Relaxed structures: MgCl2 on GeH

In the stack, the two sheets are strained by up to about 3% to share a cell.

The stack (Cl18Ge14H14Mg9), relaxed in r2SCAN+rVV10:
55
Lattice="10.7217 0 0 -5.3609 9.2853 0 0 0 23.235" pbc="T T F"
H 0 0 7.009
H 6.892 1.325 7.008
H 3.062 2.653 7.008
H -0.765 3.98 7.009
H 6.127 5.306 7.008
H 2.296 6.634 7.008
H -1.531 7.958 7.008
Ge 0 0 8.548
Ge 6.892 1.326 8.547
Ge 3.063 2.653 8.547
Ge -0.766 3.979 8.547
Ge 6.126 5.306 8.546
Ge 2.297 6.632 8.546
Ge -1.532 7.959 8.546
Ge 4.593 0.884 9.27
Ge 0.765 2.211 9.273
Ge 7.658 3.536 9.267
Ge 3.829 4.865 9.266
Ge 0 6.191 9.273
Ge -3.828 7.517 9.27
Ge 3.063 8.843 9.272
H 4.59 0.883 10.807
H 0.763 2.212 10.812
H 7.659 3.532 10.803
H 3.828 4.869 10.801
H 0 6.191 10.812
H -3.825 7.517 10.808
H 3.063 8.843 10.811
Cl 2.1 1.195 13.47
Cl 5.679 1.204 13.477
Cl 9.242 1.206 13.459
Cl 0.308 4.296 13.47
Cl 3.888 4.291 13.489
Cl 7.459 4.305 13.48
Cl -1.478 7.392 13.467
Cl 2.092 7.389 13.461
Cl 5.664 7.391 13.469
Mg 0.292 0.168 14.846
Mg 7.465 0.167 14.846
Mg 3.877 6.379 14.847
Mg 3.891 0.159 14.866
Mg -1.479 3.259 14.865
Mg 2.104 3.261 14.855
Mg 5.686 3.264 14.869
Mg -3.264 6.362 14.865
Mg 0.312 6.364 14.866
Cl 0.309 2.231 16.248
Cl 2.099 5.33 16.247
Cl 5.668 5.333 16.25
Cl -3.269 8.425 16.248
Cl 3.886 2.23 16.252
Cl 7.461 2.229 16.252
Cl -1.476 5.33 16.252
Cl 0.316 8.425 16.251
Cl 3.879 8.426 16.25
